Relaxed structures from a DFT study of a vacancy of S beside a vacancy of S in the same plane in free-standing monolayer 2H-MoS2

They can include metastable forms and reference structures, such as a clean host or a free molecule. Learned potentials proposed many of the starting structures, and made any amorphous part.

A slab (Mo36S70), relaxed in rev-vdW-DF2:
106
Lattice="19.0201 0 0 -9.5101 16.4719 0 0 0 19" pbc="T T F"
S -0.025 1.806 7.812
S -1.618 4.567 7.813
S 3.173 1.845 7.914
S 15.893 1.855 7.901
S 1.583 4.574 7.887
S -3.198 7.314 7.93
S 0.013 7.315 7.915
S -7.946 15.536 7.93
S 6.344 1.846 8.009
S 9.519 1.844 8.031
S 12.699 1.845 8.008
S 4.739 4.588 8.022
S 7.916 4.584 8.048
S 11.09 4.584 8.031
S 14.264 4.599 7.95
S 3.172 7.301 8.023
S 12.662 7.321 8.016
S -4.766 10.065 7.999
S -1.581 10.078 7.977
S 1.6 10.062 8.01
S 4.758 10.054 8.049
S 11.082 10.059 8.032
S -6.347 12.803 8
S -3.164 12.814 7.996
S 0.017 12.819 8.01
S 3.187 12.812 8.033
S 6.346 12.804 8.033
S 9.501 12.796 8.017
S 7.945 15.544 7.953
S -4.742 15.554 7.974
S -1.569 15.567 8.009
S 1.605 15.568 8.023
S 4.778 15.565 8.009
S 6.331 7.316 8.056
S 9.496 7.319 8.052
S 7.916 10.056 8.053
Mo 1.491 2.71 9.397
Mo -1.509 2.79 9.366
Mo -0.077 5.426 9.398
Mo -3.111 5.47 9.45
Mo 3.139 0.016 9.494
Mo 15.915 0.049 9.524
Mo 0.012 0.064 9.451
Mo 14.339 2.778 9.522
Mo -1.588 8.2 9.495
Mo 6.334 0.006 9.562
Mo 9.523 0.008 9.587
Mo 12.716 0.02 9.579
Mo 4.719 2.744 9.553
Mo 7.919 2.746 9.598
Mo 11.12 2.754 9.592
Mo 3.106 5.453 9.565
Mo 6.314 5.482 9.614
Mo 9.511 5.489 9.615
Mo 12.704 5.492 9.575
Mo -4.747 8.223 9.556
Mo 1.565 8.204 9.555
Mo 4.734 8.218 9.615
Mo 7.915 8.231 9.626
Mo 11.095 8.233 9.604
Mo -6.339 10.982 9.58
Mo -3.169 10.974 9.556
Mo 0.002 10.972 9.563
Mo 3.168 10.976 9.6
Mo 6.338 10.984 9.617
Mo 9.508 10.984 9.605
Mo -7.932 13.741 9.556
Mo -4.759 13.731 9.555
Mo -1.581 13.728 9.569
Mo 1.598 13.733 9.588
Mo 4.776 13.744 9.594
Mo 7.939 13.748 9.577
S 3.028 1.837 11.041
S 16.062 1.954 11.035
S 1.337 4.431 11.031
S -0.066 7.193 11.043
S 6.299 1.826 11.137
S 12.762 1.862 11.126
S 4.685 4.548 11.148
S 14.389 4.582 11.085
S -3.114 7.245 11.068
S 3.11 7.273 11.149
S 12.709 7.315 11.148
S -1.586 10.017 11.099
S 1.561 10.032 11.139
S -4.738 10.052 11.132
S -6.343 12.833 11.131
S -3.174 12.809 11.124
S -0.001 12.803 11.138
S -7.961 15.644 11.068
S -4.796 15.58 11.099
S -1.592 15.56 11.137
S 1.613 15.573 11.148
S 4.824 15.612 11.127
S 7.994 15.663 11.086
S 9.525 1.834 11.158
S 7.912 4.566 11.177
S 11.131 4.576 11.163
S 6.317 7.307 11.188
S 9.515 7.318 11.184
S 4.74 10.06 11.178
S 7.925 10.073 11.185
S 11.107 10.073 11.165
S 3.18 12.822 11.159
S 6.358 12.843 11.165
S 9.52 12.84 11.15

A slab (Mo36S70, charge -1, net moment 1 μB), relaxed in rev-vdW-DF2:
106
Lattice="19.0201 0 0 -9.5101 16.4719 0 0 0 19" pbc="T T F"
S -0.018 1.784 7.799
S -1.635 4.584 7.798
S 3.182 1.835 7.909
S 15.916 1.869 7.928
S 1.57 4.565 7.892
S 14.244 4.593 7.944
S 0.01 7.327 7.91
S -3.204 7.351 7.905
S -7.919 15.514 7.908
S 7.933 15.532 7.947
S 6.347 1.845 8.017
S 9.522 1.846 8.044
S 12.708 1.849 8.018
S 4.726 4.583 8.037
S 11.082 4.582 8.04
S 3.162 7.291 8.037
S 12.655 7.324 8.013
S -4.766 10.076 7.992
S -1.575 10.094 7.969
S 1.602 10.064 8.018
S 11.079 10.058 8.034
S -6.338 12.798 7.993
S -3.154 12.821 7.992
S 0.026 12.827 8.015
S 3.19 12.814 8.044
S 6.34 12.798 8.041
S 9.5 12.789 8.015
S -4.725 15.55 7.969
S -1.558 15.571 8.015
S 1.614 15.573 8.036
S 4.786 15.571 8.019
S 7.907 4.582 8.063
S 6.319 7.309 8.073
S 9.487 7.315 8.063
S 4.752 10.047 8.064
S 7.908 10.05 8.063
Mo 0.045 0.03 9.418
Mo 1.486 2.678 9.394
Mo -1.446 2.827 9.362
Mo -0.105 5.433 9.393
Mo -3.127 5.515 9.414
Mo 3.151 0.001 9.485
Mo 15.927 0.05 9.53
Mo 14.346 2.786 9.529
Mo -4.749 8.235 9.545
Mo -1.594 8.219 9.485
Mo -7.923 13.733 9.546
Mo 6.341 0.003 9.565
Mo 9.529 0.009 9.598
Mo 12.723 0.025 9.591
Mo 4.715 2.735 9.559
Mo 7.919 2.743 9.611
Mo 11.124 2.755 9.602
Mo 3.085 5.441 9.574
Mo 6.303 5.475 9.63
Mo 9.505 5.486 9.627
Mo 12.7 5.496 9.572
Mo 1.556 8.206 9.559
Mo 4.723 8.211 9.63
Mo 7.908 8.226 9.638
Mo 11.092 8.234 9.606
Mo -6.338 10.983 9.577
Mo -3.166 10.982 9.55
Mo 0.003 10.98 9.565
Mo 3.165 10.977 9.611
Mo 6.334 10.98 9.628
Mo 9.507 10.98 9.607
Mo -4.752 13.729 9.551
Mo -1.575 13.732 9.572
Mo 1.603 13.738 9.598
Mo 4.778 13.748 9.603
Mo 7.94 13.742 9.574
S 3.022 1.817 11.041
S 16.1 1.976 11.025
S 1.284 4.399 11.033
S -0.085 7.196 11.039
S 6.296 1.82 11.145
S 12.774 1.869 11.135
S 14.403 4.604 11.073
S -3.115 7.261 11.061
S 12.713 7.319 11.143
S -1.588 10.026 11.095
S 1.554 10.032 11.145
S -4.736 10.056 11.126
S -6.339 12.833 11.126
S -3.171 12.811 11.123
S 0.001 12.807 11.143
S 9.526 12.841 11.145
S -7.948 15.636 11.063
S -4.79 15.574 11.095
S -1.588 15.56 11.143
S 4.836 15.62 11.136
S 8.019 15.664 11.074
S 9.529 1.835 11.169
S 4.665 4.535 11.158
S 7.906 4.562 11.189
S 11.134 4.579 11.17
S 3.09 7.263 11.158
S 6.308 7.302 11.202
S 9.515 7.318 11.192
S 4.734 10.057 11.19
S 7.925 10.072 11.192
S 11.109 10.074 11.165
S 3.183 12.825 11.169
S 6.363 12.844 11.171
S 1.62 15.577 11.159

A slab (Mo36S70, charge -2, net moment 2 μB), relaxed in rev-vdW-DF2:
106
Lattice="19.0201 0 0 -9.5101 16.4719 0 0 0 19" pbc="T T F"
S -0.02 1.803 7.811
S -1.619 4.572 7.811
S 1.612 4.591 7.842
S 3.185 1.828 7.904
S 15.916 1.868 7.941
S 14.239 4.579 7.941
S -3.194 7.349 7.909
S 0.005 7.335 7.904
S -7.912 15.522 7.909
S 7.915 15.532 7.941
S 6.351 1.838 8.011
S 9.521 1.839 8.043
S 12.703 1.842 8.02
S 4.747 4.583 8.016
S 11.084 4.576 8.037
S 3.172 7.31 8.016
S 12.661 7.321 8.012
S -4.762 10.075 7.995
S -1.578 10.09 7.974
S 1.597 10.072 8.011
S 11.084 10.06 8.033
S -6.335 12.801 7.996
S -3.155 12.82 7.999
S 0.02 12.827 8.019
S 3.183 12.817 8.043
S 6.335 12.802 8.037
S 9.5 12.795 8.012
S -4.73 15.551 7.974
S -1.562 15.567 8.019
S 1.607 15.569 8.038
S 4.777 15.571 8.02
S 7.916 4.578 8.055
S 6.328 7.314 8.06
S 9.493 7.314 8.057
S 4.753 10.057 8.055
S 7.911 10.055 8.057
Mo 0.014 0.02 9.408
Mo -1.457 2.819 9.398
Mo 1.492 2.763 9.36
Mo -0.032 5.402 9.359
Mo -3.146 5.492 9.408
Mo 3.148 0.001 9.489
Mo 15.914 0.046 9.534
Mo 4.722 2.738 9.543
Mo 14.336 2.777 9.534
Mo 3.109 5.455 9.546
Mo -4.745 8.232 9.543
Mo -1.595 8.216 9.489
Mo 1.562 8.211 9.543
Mo -7.924 13.738 9.543
Mo 6.339 0.002 9.567
Mo 9.524 0.006 9.601
Mo 12.713 0.019 9.594
Mo 7.919 2.74 9.606
Mo 11.12 2.75 9.602
Mo 6.313 5.478 9.615
Mo 9.509 5.484 9.622
Mo 12.7 5.488 9.569
Mo 4.73 8.218 9.615
Mo 7.912 8.229 9.629
Mo 11.096 8.233 9.602
Mo -6.335 10.984 9.578
Mo -3.164 10.982 9.556
Mo 0.002 10.98 9.567
Mo 3.163 10.978 9.606
Mo 6.334 10.984 9.622
Mo 9.508 10.983 9.602
Mo -4.751 13.731 9.556
Mo -1.577 13.731 9.579
Mo 1.597 13.736 9.601
Mo 4.771 13.746 9.602
Mo 7.933 13.745 9.569
S 3.005 1.847 11.014
S 16.083 1.965 11.05
S -0.068 7.17 11.014
S 6.291 1.824 11.14
S 12.765 1.862 11.139
S 1.332 4.43 11.051
S 4.674 4.54 11.139
S 14.398 4.593 11.081
S -3.118 7.244 11.056
S 3.099 7.268 11.139
S 12.716 7.315 11.138
S -1.585 10.02 11.099
S 1.555 10.027 11.14
S -4.735 10.053 11.127
S -6.342 12.836 11.127
S -3.173 12.81 11.131
S -0.001 12.803 11.148
S 9.523 12.846 11.139
S -7.965 15.641 11.057
S -4.795 15.579 11.099
S -1.592 15.56 11.148
S 4.825 15.614 11.139
S 8.007 15.663 11.081
S 9.524 1.833 11.169
S 7.908 4.563 11.181
S 11.134 4.576 11.168
S 6.311 7.304 11.189
S 9.517 7.318 11.185
S 4.735 10.058 11.181
S 7.926 10.074 11.185
S 11.109 10.074 11.161
S 3.18 12.822 11.169
S 6.36 12.845 11.168
S 1.612 15.573 11.164
